Relaxed crystal structures

TiSi (Pnma), relaxed in PBEsol:
{"group": "Pnma", "cell": {"a": 6.457, "b": 3.62, "c": 4.964}, "sites": [["Ti", "4c", 0.1761, 0.25, 0.1292], ["Si", "4c", 0.0442, 0.25, 0.6465]]}

Ti2Si (I4/mcm), relaxed in r2SCAN:
{"group": "I4/mcm", "cell": {"a": 6.134, "c": 4.919}, "sites": [["Ti", "8h", 0.1537, 0.6537, 0], ["Si", "4a", 0, 0, 0.25]]}

Ti2Si (I4/mcm), relaxed in LDA:
{"group": "I4/mcm", "cell": {"a": 6.019, "c": 4.871}, "sites": [["Ti", "8h", 0.1524, 0.6524, 0], ["Si", "4a", 0, 0, 0.25]]}

Ti3Si4 (Cmcm), relaxed in r2SCAN:
{"group": "Cmcm", "cell": {"a": 3.497, "b": 9.249, "c": 12.663}, "sites": [["Ti", "4c", 0, 0.0531, 0.25], ["Ti", "8f", 0, 0.33, 0.0966], ["Si", "4a", 0, 0, 0], ["Si", "4c", 0, 0.779, 0.25], ["Si", "8f", 0, 0.3827, 0.6071]]}

Ti8Si (I4/mmm), relaxed in r2SCAN:
{"group": "I4/mmm", "cell": {"a": 8.666, "c": 3.944}, "sites": [["Ti", "8h", 0.3396, 0.3396, 0], ["Ti", "8i", 0.3288, 0, 0], ["Si", "2a", 0, 0, 0]]}

Ti2Si3 (Fmmm), relaxed in r2SCAN:
{"group": "Fmmm", "cell": {"a": 6.894, "b": 7.053, "c": 12.04}, "sites": [["Ti", "8f", 0.25, 0.25, 0.25], ["Ti", "8h", 0, 0.2211, 0], ["Si", "8i", 0, 0, 0.187], ["Si", "16n", 0.1952, 0, 0.4037]]}
